Relaxed structures from a DFT study of these cases:
- HfCl4 adsorbed on a full inhibitor layer of trimethoxy(propyl)silane (bound by Si(nPr)(OMe)3 + H* → SiC5H13O2* + CH4O; 1.6 per nm²) on amorphous Ta2O5 with 4.7 OH per nm²
- the reaction O-H* + HfCl4 → O-HfCl3* + HCl at a full inhibitor layer of trimethoxy(propyl)silane (bound by Si(nPr)(OMe)3 + H* → SiC5H13O2* + CH4O; 1.6 per nm²) on amorphous Ta2O5 with 4.7 OH per nm²
- the reaction O-[C5H13O2Si]* + HfCl4 → O-HfCl3* + [C5H13O2Si]Cl at a full inhibitor layer of trimethoxy(propyl)silane (bound by Si(nPr)(OMe)3 + H* → SiC5H13O2* + CH4O; 1.6 per nm²) on amorphous Ta2O5 with 4.7 OH per nm²
- HfCl4 adsorbed on a full inhibitor layer of trimethoxy(propyl)silane (bound by Si(nPr)(OMe)3 + H* → SiC5H13O2* + CH4O; 1.6 per nm²), less one molecule per cell, on amorphous Ta2O5 with 4.7 OH per nm²
- the reaction O-H* + HfCl4 → O-HfCl3* + HCl at a full inhibitor layer of trimethoxy(propyl)silane (bound by Si(nPr)(OMe)3 + H* → SiC5H13O2* + CH4O; 1.6 per nm²), less one molecule per cell, on amorphous Ta2O5 with 4.7 OH per nm²
- the reaction O-[C5H13O2Si]* + HfCl4 → O-HfCl3* + [C5H13O2Si]Cl at a full inhibitor layer of trimethoxy(propyl)silane (bound by Si(nPr)(OMe)3 + H* → SiC5H13O2* + CH4O; 1.6 per nm²), less one molecule per cell, on amorphous Ta2O5 with 4.7 OH per nm²

They can include metastable forms and reference structures, such as a clean host or a free molecule. Learned potentials proposed many of the starting structures, and made any amorphous part.

A slab (C10Cl3H35HfO70Si2Ta24), relaxed in r2SCAN+rVV10 with the first 49 atoms held:
145
Lattice="11.1278 0 0 -0.443 11.4116 0 0 0 30" pbc="T T F"
H 3.724 9.519 6
H 2.882 7.387 6.176
O 2.842 9.295 6.318
O 2.924 6.495 6.567
H 0.595 9.244 6.573
H 1.854 0.684 7.546
O 0.745 9.534 7.479
H 6.773 5.905 7.679
O 9.882 7.999 7.74
O 7.698 6.181 7.752
O 4.599 10.291 7.785
O 2.536 0.328 8.125
O 4.84 5.154 8.054
Ta 2.679 9.712 8.248
Ta 3.183 6.081 8.387
O 7.596 0.341 8.471
O 9.711 10.951 8.577
H 5.228 4.593 8.747
O 1.61 5.16 8.701
O 10.525 2.332 8.774
O 10.202 5.142 8.752
Ta 9.133 6.652 8.841
O 3.209 7.957 8.753
Ta 5.841 0.005 9.033
O 1.934 2.64 8.963
Ta 10.502 9.309 9.037
O 4.866 1.625 9.154
Ta 9.224 1.087 9.33
Ta 0.371 3.85 9.551
O 7.918 2.576 9.663
O 1.227 9.525 9.707
Ta 3.028 1.444 9.814
O 8.508 8.423 9.819
O 3.427 10.754 9.916
O -0.254 7.551 10.129
O 3.652 5.793 10.381
O 8.093 5.995 10.474
O 5.946 4.169 10.618
O 5.814 10.594 10.649
Ta 7.89 4.029 10.814
O 9.86 3.814 10.904
O 9.649 0.663 11.041
O 5.704 8.032 10.97
O 10.435 9.963 11.014
O 1.763 1.004 11.234
O 3.557 2.826 11.165
O 1.224 3.877 11.188
Ta 7.494 7.897 11.373
O 2.809 8.551 11.393
Ta 4.319 4.605 11.557
Ta 0.804 8.417 11.567
Ta 4.367 9.513 11.569
Ta -0.217 11.396 12.225
O 1.306 6.811 12.524
O 7.655 9.4 12.495
O 3.789 11.175 12.523
O -0.05 2.019 12.567
O 8.001 3.539 12.592
Ta 1.939 2.716 12.714
O 10.226 8.08 12.707
O 1.015 9.982 12.709
O 5.391 5.45 12.907
Ta 10.038 3.608 12.959
O 2.919 4.619 12.977
O 9.972 5.44 13
O 7.707 6.826 13.005
O 4.817 8.94 13.304
O 3.561 2.28 13.673
O 9.709 11.013 13.673
O 1.627 0.855 13.756
O 0.77 3.925 13.801
Ta 3.477 0.37 14.075
Ta 1.749 5.819 14.122
Ta 9.645 7.045 14.106
O 7.353 0.244 14.152
Ta 8.134 10.2 14.186
Ta 6.525 5.884 14.333
O 3.013 7.168 14.604
O 9.409 3.148 14.747
O 0.138 6.64 14.957
O 8.698 8.522 14.986
O 2.989 10.063 15.017
O 8.388 5.691 15.149
Ta 4.159 8.575 15.1
O 5.671 7.15 15.278
O 4.868 0.825 15.401
O 6.367 4.32 15.403
O 5.954 9.718 15.528
H 0.447 2.321 15.834
O 2.149 4.957 15.826
Ta 6.611 0.455 15.954
Ta 8.16 3.8 15.956
O 8.15 10.953 16.139
H 2.102 1.925 16.203
H 6.314 9.276 16.327
O 7.37 2.122 16.397
H -0.377 11.259 16.496
C 1.182 2.343 16.643
H 8.432 10.429 16.894
H 4.493 3.632 16.977
O 4.064 8.416 17.045
Si 1.665 4.069 17.093
H 1.247 11.023 17.132
H 7.688 6.957 17.293
C 0.246 11.39 17.385
O 8.928 4.29 17.572
H 1.096 6.774 17.59
H 9.903 4.436 17.736
O 5.854 11.293 17.749
C 0.732 1.445 17.801
O 0.378 4.826 17.82
H 3.861 2.23 17.879
C 4.055 3.307 17.926
H 8.587 8.289 18.041
O 6.559 8.569 17.964
H 10.869 1.762 18.144
C 7.681 7.686 18.104
O 2.852 4.023 18.219
H -0.151 10.757 18.185
C 0.522 6.17 18.298
Si 4.999 8.173 18.336
H 10.653 6.6 18.4
H 5.515 5.845 18.513
H 1.402 1.567 18.659
H 4.763 3.487 18.734
H 3.852 6.098 18.916
C 4.854 6.504 19.094
H 7.664 7.182 19.07
H 2.662 10.12 19.228
H 1.015 6.165 19.273
O 4.602 9.387 19.444
H 2.78 8.4 19.678
Hf 6.061 11.175 19.658
Cl 8.061 1.53 19.75
C 3.203 9.395 19.833
H 5.977 4.388 20.595
C 5.208 6.418 20.587
Cl 4.754 0.843 20.787
H 6.182 6.88 20.777
H 4.246 4.503 20.92
H 3.143 9.661 20.884
Cl 7.423 9.651 20.866
C 5.211 4.984 21.098
H 4.491 7.014 21.161
H 5.417 4.945 22.169

A slab (C10H36O70Si2Ta24), relaxed in r2SCAN+rVV10 with the first 49 atoms held:
142
Lattice="11.1278 0 0 -0.443 11.4116 0 0 0 30" pbc="T T F"
H 3.724 9.519 6
H 2.882 7.387 6.176
O 2.842 9.295 6.318
O 2.924 6.495 6.567
H 0.595 9.244 6.573
H 1.854 0.684 7.546
O 0.745 9.534 7.479
H 6.773 5.905 7.679
O 9.882 7.999 7.74
O 7.698 6.181 7.752
O 4.599 10.291 7.785
O 2.536 0.328 8.125
O 4.84 5.154 8.054
Ta 2.679 9.712 8.248
Ta 3.183 6.081 8.387
O 7.596 0.341 8.471
O 9.711 10.951 8.577
H 5.228 4.593 8.747
O 1.61 5.16 8.701
O 10.525 2.332 8.774
O 10.202 5.142 8.752
Ta 9.133 6.652 8.841
O 3.209 7.957 8.753
Ta 5.841 0.005 9.033
O 1.934 2.64 8.963
Ta 10.502 9.309 9.037
O 4.866 1.625 9.154
Ta 9.224 1.087 9.33
Ta 0.371 3.85 9.551
O 7.918 2.576 9.663
O 1.227 9.525 9.707
Ta 3.028 1.444 9.814
O 8.508 8.423 9.819
O 3.427 10.754 9.916
O -0.254 7.551 10.129
O 3.652 5.793 10.381
O 8.093 5.995 10.474
O 5.946 4.169 10.618
O 5.814 10.594 10.649
Ta 7.89 4.029 10.814
O 9.86 3.814 10.904
O 9.649 0.663 11.041
O 5.704 8.032 10.97
O 10.435 9.963 11.014
O 1.763 1.004 11.234
O 3.557 2.826 11.165
O 1.224 3.877 11.188
Ta 7.494 7.897 11.373
O 2.809 8.551 11.393
Ta 4.321 4.607 11.556
Ta 0.804 8.42 11.561
Ta 4.372 9.515 11.596
Ta -0.209 11.402 12.217
O 1.274 6.791 12.487
O 7.695 9.401 12.477
O 3.782 11.196 12.514
O -0.049 2.023 12.555
O 8.004 3.521 12.587
Ta 1.943 2.713 12.709
O 10.22 8.091 12.714
O 1.005 9.982 12.713
O 5.384 5.455 12.911
Ta 10.041 3.605 12.953
O 2.915 4.617 12.966
O 9.96 5.442 12.986
O 7.692 6.828 13.005
O 4.815 8.986 13.347
O 1.632 0.865 13.748
O 3.559 2.296 13.68
O 9.715 11.084 13.69
O 0.765 3.923 13.794
Ta 3.485 0.381 14.078
Ta 1.731 5.813 14.088
Ta 9.639 7.031 14.094
O 7.221 0.019 14.192
Ta 8.181 10.186 14.17
Ta 6.5 5.915 14.342
O 3.001 7.151 14.508
O 9.419 3.167 14.744
O 0.129 6.636 14.948
O 8.664 8.502 14.979
O 2.922 10.07 15.001
O 8.369 5.694 15.146
Ta 4.07 8.57 15.136
O 5.636 7.193 15.264
O 4.849 0.818 15.421
O 6.338 4.336 15.402
H 0.591 2.286 15.734
O 2.153 4.97 15.81
Ta 8.129 3.796 15.926
O 5.653 9.718 15.9
Ta 6.568 0.405 16.04
O 8.072 10.857 16.158
H 2.204 1.925 16.298
O 7.393 2.088 16.309
H -0.311 11.25 16.384
C 1.232 2.338 16.617
H 6.047 9.224 16.643
H 8.393 10.345 16.905
H 4.44 3.899 16.975
O 3.708 8.205 17.018
Si 1.637 4.086 17.06
H 1.244 11.028 17.183
H 7.528 7.11 17.283
C 0.222 11.392 17.327
O 8.852 4.245 17.583
H 1.098 6.73 17.557
C 0.662 1.453 17.729
H 9.833 4.389 17.713
O 0.301 4.804 17.737
O 6.25 0.114 17.878
H 6.188 6.101 17.855
H 10.767 1.773 17.955
H 4.109 2.5 18.025
C 4.088 3.593 17.965
H 10.505 6.626 17.969
C 0.358 6.18 18.142
C 6.823 6.958 18.101
H -0.246 10.763 18.091
O 2.778 4.09 18.239
O 6.058 8.153 18.28
H 5.23 10.857 18.304
Si 4.415 8.217 18.469
H 1.235 1.586 18.653
H 4.769 3.99 18.722
H 3.427 6.065 18.986
H 7.377 6.739 19.016
O 4.189 9.738 19.082
H 0.607 6.236 19.203
C 3.732 6.923 19.596
H 2.79 7.329 19.989
H 5.525 5.996 20.37
C 4.419 10.033 20.459
H 4.3 11.108 20.594
C 4.601 6.432 20.76
H 5.432 9.75 20.761
H 3.566 4.545 20.989
H 3.694 9.513 21.089
H 4.91 7.27 21.393
C 3.874 5.393 21.605
H 2.97 5.818 22.048
H 4.503 5.02 22.416

A slab (C10Cl4H36HfO70Si2Ta24), relaxed in r2SCAN+rVV10 with the first 49 atoms held:
147
Lattice="11.1278 0 0 -0.443 11.4116 0 0 0 30" pbc="T T F"
H 3.724 9.519 6
H 2.882 7.387 6.176
O 2.842 9.295 6.318
O 2.924 6.495 6.567
H 0.595 9.244 6.573
H 1.854 0.684 7.546
O 0.745 9.534 7.479
H 6.773 5.905 7.679
O 9.882 7.999 7.74
O 7.698 6.181 7.752
O 4.599 10.291 7.785
O 2.536 0.328 8.125
O 4.84 5.154 8.054
Ta 2.679 9.712 8.248
Ta 3.183 6.081 8.387
O 7.596 0.341 8.471
O 9.711 10.951 8.577
H 5.228 4.593 8.747
O 1.61 5.16 8.701
O 10.525 2.332 8.774
O 10.202 5.142 8.752
Ta 9.133 6.652 8.841
O 3.209 7.957 8.753
Ta 5.841 0.005 9.033
O 1.934 2.64 8.963
Ta 10.502 9.309 9.037
O 4.866 1.625 9.154
Ta 9.224 1.087 9.33
Ta 0.371 3.85 9.551
O 7.918 2.576 9.663
O 1.227 9.525 9.707
Ta 3.028 1.444 9.814
O 8.508 8.423 9.819
O 3.427 10.754 9.916
O -0.254 7.551 10.129
O 3.652 5.793 10.381
O 8.093 5.995 10.474
O 5.946 4.169 10.618
O 5.814 10.594 10.649
Ta 7.89 4.029 10.814
O 9.86 3.814 10.904
O 9.649 0.663 11.041
O 5.704 8.032 10.97
O 10.435 9.963 11.014
O 1.763 1.004 11.234
O 3.557 2.826 11.165
O 1.224 3.877 11.188
Ta 7.494 7.897 11.373
O 2.809 8.551 11.393
Ta 4.323 4.608 11.558
Ta 0.796 8.416 11.568
Ta 4.361 9.523 11.588
Ta -0.199 11.397 12.215
O 7.711 9.406 12.444
O 1.269 6.803 12.501
O 3.764 11.203 12.507
O -0.037 2.018 12.555
O 8.004 3.508 12.58
Ta 1.946 2.713 12.714
O 10.203 8.106 12.715
O 1.011 9.98 12.719
Ta 10.049 3.597 12.945
O 5.374 5.462 12.929
O 2.916 4.612 12.968
O 9.949 5.443 12.955
O 7.658 6.811 12.992
O 4.751 9.032 13.385
O 3.591 2.312 13.68
O 9.718 11.113 13.665
O 1.669 0.889 13.771
O 0.765 3.923 13.782
Ta 3.542 0.428 14.087
Ta 1.739 5.804 14.101
Ta 9.642 7.004 14.072
Ta 8.223 10.145 14.154
O 6.745 11.275 14.2
Ta 6.491 5.916 14.36
O 3.055 7.114 14.486
O 9.421 3.193 14.723
O 0.127 6.628 14.931
O 8.573 8.432 14.922
O 8.353 5.686 15.12
Ta 4.141 8.505 15.173
O 2.903 10.147 15.168
O 4.97 0.832 15.345
O 6.327 4.327 15.379
O 5.626 7.186 15.352
O 2.058 4.962 15.822
Ta 8.121 3.789 15.917
Ta 6.634 0.354 16.06
O 5.566 9.704 16.089
O 8.107 10.825 16.125
O 7.454 2.056 16.24
Cl -0.014 9.689 16.164
H 10.939 2.67 16.417
H 1.345 1.883 16.623
H 7.788 7.554 16.921
O 3.318 8.342 16.922
H 5.922 9.259 16.892
H 8.615 10.508 16.877
C 0.681 2.62 17.078
Si 1.449 4.299 17.176
Hf 2.096 9.808 17.206
H 4.349 3.848 17.32
H -0.048 7.227 17.516
O 8.832 4.282 17.555
H 4.158 5.588 17.636
H 9.775 4.63 17.681
O 0.139 5.176 17.714
Cl 3.274 0.543 17.839
O 6.419 0.202 17.919
H 10.832 0.134 18.02
H 9.48 1.28 17.996
C 3.983 4.586 18.04
C 7.637 7.523 17.996
C 0.312 6.494 18.24
O 2.599 4.391 18.325
H 7.346 6.518 18.307
O 6.593 8.462 18.311
C 10.407 1.013 18.51
C 0.262 2.176 18.495
H 1.363 6.679 18.459
H 8.571 7.801 18.495
H 5.506 11.031 18.546
H 10.933 3.016 19.027
H 4.533 4.476 18.974
H 1.158 1.913 19.061
H -0.252 6.58 19.17
Cl 1.309 9.306 19.404
H 10.154 0.733 19.536
O 4.97 9.846 19.693
Si 6.262 8.85 19.868
H 8.382 9.998 19.934
H 3.556 11.109 20.458
H 10 8.175 20.596
C 7.676 9.703 20.721
C 4.28 10.389 20.831
H 8.663 7.042 20.87
Cl 5.667 7.173 20.891
H 7.265 10.648 21.097
C 9.277 7.819 21.334
H 3.757 9.591 21.359
H 4.982 10.887 21.505
C 8.428 8.975 21.843
H 9.838 7.353 22.145
H 9.076 9.695 22.35
H 7.717 8.614 22.591

A slab (C5Cl3H23HfO68SiTa24), relaxed in r2SCAN+rVV10 with the first 49 atoms held:
125
Lattice="11.1278 0 0 -0.443 11.4116 0 0 0 30" pbc="T T F"
H 3.724 9.519 6
H 2.882 7.387 6.176
O 2.842 9.295 6.318
O 2.924 6.495 6.567
H 0.595 9.244 6.573
H 1.854 0.684 7.546
O 0.745 9.534 7.479
H 6.773 5.905 7.679
O 9.882 7.999 7.74
O 7.698 6.181 7.752
O 4.599 10.291 7.785
O 2.536 0.328 8.125
O 4.84 5.154 8.054
Ta 2.679 9.712 8.248
Ta 3.183 6.081 8.387
O 7.596 0.341 8.471
O 9.711 10.951 8.577
H 5.228 4.593 8.747
O 1.61 5.16 8.701
O 10.525 2.332 8.774
O 10.202 5.142 8.752
Ta 9.133 6.652 8.841
O 3.209 7.957 8.753
Ta 5.841 0.005 9.033
O 1.934 2.64 8.963
Ta 10.502 9.309 9.037
O 4.866 1.625 9.154
Ta 9.224 1.087 9.33
Ta 0.371 3.85 9.551
O 7.918 2.576 9.663
O 1.227 9.525 9.707
Ta 3.028 1.444 9.814
O 8.508 8.423 9.819
O 3.427 10.754 9.916
O -0.254 7.551 10.129
O 3.652 5.793 10.381
O 8.093 5.995 10.474
O 5.946 4.169 10.618
O 5.814 10.594 10.649
Ta 7.89 4.029 10.814
O 9.86 3.814 10.904
O 9.649 0.663 11.041
O 5.704 8.032 10.97
O 10.435 9.963 11.014
O 1.763 1.004 11.234
O 3.557 2.826 11.165
O 1.224 3.877 11.188
Ta 7.494 7.897 11.373
O 2.809 8.551 11.393
Ta 4.322 4.608 11.558
Ta 0.795 8.411 11.569
Ta 4.36 9.524 11.578
Ta -0.193 11.395 12.209
O 1.263 6.796 12.493
O 7.703 9.404 12.456
O 3.766 11.209 12.503
O -0.035 2.016 12.561
O 8.001 3.503 12.579
Ta 1.946 2.717 12.714
O 10.2 8.099 12.715
O 1.017 9.979 12.713
O 5.377 5.458 12.927
Ta 10.038 3.591 12.952
O 2.913 4.614 12.967
O 9.944 5.433 12.972
O 7.66 6.814 12.998
O 4.762 9.038 13.367
O 3.595 2.316 13.683
O 9.742 11.087 13.671
O 1.677 0.884 13.768
O 0.763 3.919 13.789
Ta 3.542 0.431 14.08
Ta 1.721 5.798 14.101
Ta 9.63 7.012 14.082
Ta 8.234 10.152 14.16
O 6.807 11.366 14.179
Ta 6.489 5.907 14.365
O 3.022 7.139 14.479
O 9.41 3.174 14.729
O 0.118 6.625 14.931
O 8.588 8.445 14.941
O 8.351 5.685 15.125
Ta 4.137 8.5 15.143
O 2.926 10.167 15.166
O 5.592 7.157 15.349
O 4.982 0.845 15.359
O 6.329 4.323 15.382
O 2.068 4.982 15.821
Ta 8.133 3.803 15.933
O 5.657 9.688 15.93
Ta 6.656 0.384 16.019
O 8.136 10.857 16.115
Cl 0.051 9.682 16.189
O 7.422 2.086 16.303
H 11 2.665 16.401
H 1.419 1.909 16.638
H 5.944 9.331 16.78
O 3.412 8.4 16.935
H 8.597 10.503 16.883
C 0.73 2.633 17.08
Si 1.471 4.322 17.187
Hf 2.149 9.831 17.244
H 4.36 3.781 17.362
O 8.872 4.289 17.55
H 4.217 5.539 17.574
H -0.226 7.223 17.612
H 9.811 4.651 17.691
O 0.16 5.194 17.725
Cl 3.368 0.562 17.899
O 6.074 11.371 17.883
H 10.886 0.143 17.989
H 9.531 1.279 17.953
C 4.012 4.569 18.037
C 0.324 6.522 18.238
H 1.38 6.791 18.248
O 2.625 4.432 18.328
H 5.724 0.104 18.411
C 10.449 1.013 18.483
C 0.294 2.183 18.49
H 10.952 3.017 19.018
H 4.556 4.499 18.979
H 1.184 1.927 19.07
H -0.048 6.562 19.262
Cl 1.454 9.304 19.435
H 10.178 0.72 19.499

A molecule (C5ClH13O2Si), relaxed in r2SCAN+rVV10:
22
C5ClH13O2Si
Si -0.226 -0.15 -0.507
C 0.533 1.098 2.533
C 0.824 -0.354 2.181
C 1.119 -0.57 0.691
H 0.382 1.218 3.607
H 1.361 1.747 2.235
H -0.362 1.461 2.025
H 1.68 -0.706 2.764
H -0.025 -0.978 2.473
H 1.995 0.016 0.39
H 1.384 -1.619 0.512
C -0.147 -2.195 -2.284
O -0.009 -0.817 -1.976
H 0.071 -2.324 -3.343
H -1.164 -2.539 -2.083
H 0.554 -2.804 -1.706
C -1.229 2.095 -1.588
O -0.306 1.454 -0.713
H -2.257 1.909 -1.268
H -1.032 3.165 -1.551
H -1.102 1.74 -2.613
Cl -2.042 -0.846 0.22

A slab (C5Cl4H24HfO68SiTa24), relaxed in r2SCAN+rVV10 with the first 49 atoms held:
127
Lattice="11.1278 0 0 -0.443 11.4116 0 0 0 27.5" pbc="T T F"
H 3.724 9.519 6
H 2.882 7.387 6.176
O 2.842 9.295 6.318
O 2.924 6.495 6.567
H 0.595 9.244 6.573
H 1.854 0.684 7.546
O 0.745 9.534 7.479
H 6.773 5.905 7.679
O 9.882 7.999 7.74
O 7.698 6.181 7.752
O 4.599 10.291 7.785
O 2.536 0.328 8.125
O 4.84 5.154 8.054
Ta 2.679 9.712 8.248
Ta 3.183 6.081 8.387
O 7.596 0.341 8.471
O 9.711 10.951 8.577
H 5.228 4.593 8.747
O 1.61 5.16 8.701
O 10.525 2.332 8.774
O 10.202 5.142 8.752
Ta 9.133 6.652 8.841
O 3.209 7.957 8.753
Ta 5.841 0.005 9.033
O 1.934 2.64 8.963
Ta 10.502 9.309 9.037
O 4.866 1.625 9.154
Ta 9.224 1.087 9.33
Ta 0.371 3.85 9.551
O 7.918 2.576 9.663
O 1.227 9.525 9.707
Ta 3.028 1.444 9.814
O 8.508 8.423 9.819
O 3.427 10.754 9.916
O -0.254 7.551 10.129
O 3.652 5.793 10.381
O 8.093 5.995 10.474
O 5.946 4.169 10.618
O 5.814 10.594 10.649
Ta 7.89 4.029 10.814
O 9.86 3.814 10.904
O 9.649 0.663 11.041
O 5.704 8.032 10.97
O 10.435 9.963 11.014
O 1.763 1.004 11.234
O 3.557 2.826 11.165
O 1.224 3.877 11.188
Ta 7.494 7.897 11.373
O 2.809 8.551 11.393
Ta 4.321 4.605 11.56
Ta 0.798 8.413 11.566
Ta 4.364 9.523 11.579
Ta -0.202 11.404 12.208
O -0.052 2.024 12.548
O 1.279 6.807 12.505
O 7.689 9.409 12.476
O 3.766 11.187 12.515
O 7.996 3.509 12.583
Ta 1.94 2.717 12.716
O 10.198 8.079 12.691
O 1.005 9.984 12.71
O 5.385 5.436 12.927
Ta 10.022 3.583 12.967
O 2.907 4.615 12.972
O 9.973 5.422 12.977
O 7.682 6.814 12.994
O 4.833 8.991 13.331
O 3.561 2.283 13.664
O 9.743 11.084 13.705
O 1.617 0.875 13.762
O 0.76 3.908 13.817
Ta 3.46 0.371 14.08
Ta 1.703 5.786 14.103
Ta 9.629 7.01 14.076
O 7.246 0.039 14.183
Ta 8.221 10.171 14.157
Ta 6.501 5.909 14.359
O 3.004 7.13 14.524
O 9.378 3.134 14.74
O 0.117 6.654 14.931
O 8.664 8.49 14.943
O 2.91 10.041 14.954
O 8.372 5.662 15.12
Ta 4.065 8.553 15.074
O 5.671 7.251 15.224
O 4.856 0.815 15.393
O 6.323 4.349 15.443
O 2.09 5.06 15.849
Ta 6.572 0.396 15.969
Ta 8.115 3.787 15.952
O 5.487 9.771 16.007
O 7.985 10.727 16.148
H 0.411 2.592 16.204
O 7.37 2.053 16.364
H 6.132 9.19 16.483
H 2.006 2.097 16.713
H 8.171 10.13 16.888
C 1.116 2.649 17.045
O 3.788 8.226 17.054
H 10.05 0.932 17.265
Si 1.552 4.429 17.254
H 4.457 4.853 17.427
H 3.369 7.44 17.43
H -0.03 11.408 17.397
O 8.898 4.247 17.546
H 0.621 7.205 17.469
H 9.847 4.592 17.69
O 0.15 5.188 17.726
C 10.89 0.699 17.924
O 5.848 11.358 17.896
Cl 2.781 10.972 18.131
C 0.155 6.548 18.206
C 0.514 1.972 18.286
H 10.245 6.851 18.346
Cl 6.784 8.39 18.253
H 4.158 3.388 18.396
C 4.01 4.472 18.351
O 2.622 4.793 18.42
H 6.579 0.486 18.644
Hf 4.628 9.57 18.689
H 10.499 0.197 18.812
H 10.957 2.656 18.798
H 1.312 1.751 18.999
H 4.5 4.938 19.205
H 0.693 6.607 19.151
Cl 3.578 7.878 19.972
Cl 5.302 10.651 20.691

A slab (C5Cl4H24HfO68SiTa24), relaxed in r2SCAN+rVV10 with the first 49 atoms held:
127
Lattice="11.1278 0 0 -0.443 11.4116 0 0 0 27.5" pbc="T T F"
H 3.724 9.519 6
H 2.882 7.387 6.176
O 2.842 9.295 6.318
O 2.924 6.495 6.567
H 0.595 9.244 6.573
H 1.854 0.684 7.546
O 0.745 9.534 7.479
H 6.773 5.905 7.679
O 9.882 7.999 7.74
O 7.698 6.181 7.752
O 4.599 10.291 7.785
O 2.536 0.328 8.125
O 4.84 5.154 8.054
Ta 2.679 9.712 8.248
Ta 3.183 6.081 8.387
O 7.596 0.341 8.471
O 9.711 10.951 8.577
H 5.228 4.593 8.747
O 1.61 5.16 8.701
O 10.525 2.332 8.774
O 10.202 5.142 8.752
Ta 9.133 6.652 8.841
O 3.209 7.957 8.753
Ta 5.841 0.005 9.033
O 1.934 2.64 8.963
Ta 10.502 9.309 9.037
O 4.866 1.625 9.154
Ta 9.224 1.087 9.33
Ta 0.371 3.85 9.551
O 7.918 2.576 9.663
O 1.227 9.525 9.707
Ta 3.028 1.444 9.814
O 8.508 8.423 9.819
O 3.427 10.754 9.916
O -0.254 7.551 10.129
O 3.652 5.793 10.381
O 8.093 5.995 10.474
O 5.946 4.169 10.618
O 5.814 10.594 10.649
Ta 7.89 4.029 10.814
O 9.86 3.814 10.904
O 9.649 0.663 11.041
O 5.704 8.032 10.97
O 10.435 9.963 11.014
O 1.763 1.004 11.234
O 3.557 2.826 11.165
O 1.224 3.877 11.188
Ta 7.494 7.897 11.373
O 2.809 8.551 11.393
Ta 4.321 4.605 11.561
Ta 0.799 8.413 11.566
Ta 4.364 9.516 11.592
Ta -0.196 11.402 12.205
O 1.289 6.818 12.519
O 7.68 9.411 12.48
O 3.773 11.187 12.53
O -0.054 2.018 12.552
O 7.993 3.501 12.578
Ta 1.939 2.715 12.713
O 10.189 8.079 12.681
O 1.006 9.979 12.711
O 5.386 5.427 12.936
Ta 10.022 3.585 12.957
O 2.91 4.623 12.977
O 9.95 5.424 12.973
O 7.671 6.819 13
O 4.796 8.965 13.347
O 1.627 0.869 13.748
O 3.559 2.294 13.67
O 9.756 11.072 13.704
O 0.75 3.919 13.786
Ta 3.473 0.383 14.091
Ta 1.707 5.784 14.11
Ta 9.624 7.016 14.07
O 7.286 0.083 14.177
Ta 8.226 10.177 14.155
Ta 6.498 5.908 14.368
O 2.978 7.134 14.613
O 9.378 3.148 14.737
O 0.11 6.655 14.918
O 8.666 8.497 14.948
O 2.924 10.063 14.987
O 8.373 5.677 15.131
Ta 4.064 8.563 15.127
O 5.65 7.23 15.249
O 4.892 0.835 15.384
O 6.349 4.342 15.447
O 2.008 4.99 15.839
H 0.642 2.675 15.897
Ta 6.607 0.423 15.962
Ta 8.149 3.808 15.968
O 5.544 9.783 15.954
O 8.024 10.756 16.147
H 0.106 0.276 16.244
H 2.07 1.781 16.346
O 7.407 2.077 16.401
H 6.149 9.214 16.491
C 1.104 2.135 16.727
H 8.198 10.15 16.881
C 0.218 0.954 17.094
O 3.803 8.287 17.122
H 0.626 7.588 17.224
H 4.583 5.028 17.328
H 10.348 1.303 17.376
Si 1.647 4.849 17.421
O 8.996 4.31 17.531
H 3.365 7.493 17.491
H 9.852 4.798 17.699
O 0.216 5.609 17.769
H 0.628 0.391 17.933
C 1.382 3.081 17.909
O 5.879 11.367 17.88
C 0.123 7.025 18.012
H 10.193 7.29 18.017
O 2.811 5.687 18.221
Cl 2.833 11.07 18.178
C 4.143 5.161 18.322
Cl 6.753 8.399 18.289
H 2.213 2.695 18.507
H 6.631 0.487 18.626
H 0.521 3.086 18.588
H 4.138 4.203 18.846
Hf 4.643 9.644 18.765
H 4.737 5.874 18.891
H 0.569 7.265 18.977
Cl 3.55 8.113 20.169
Cl 5.445 10.8 20.69
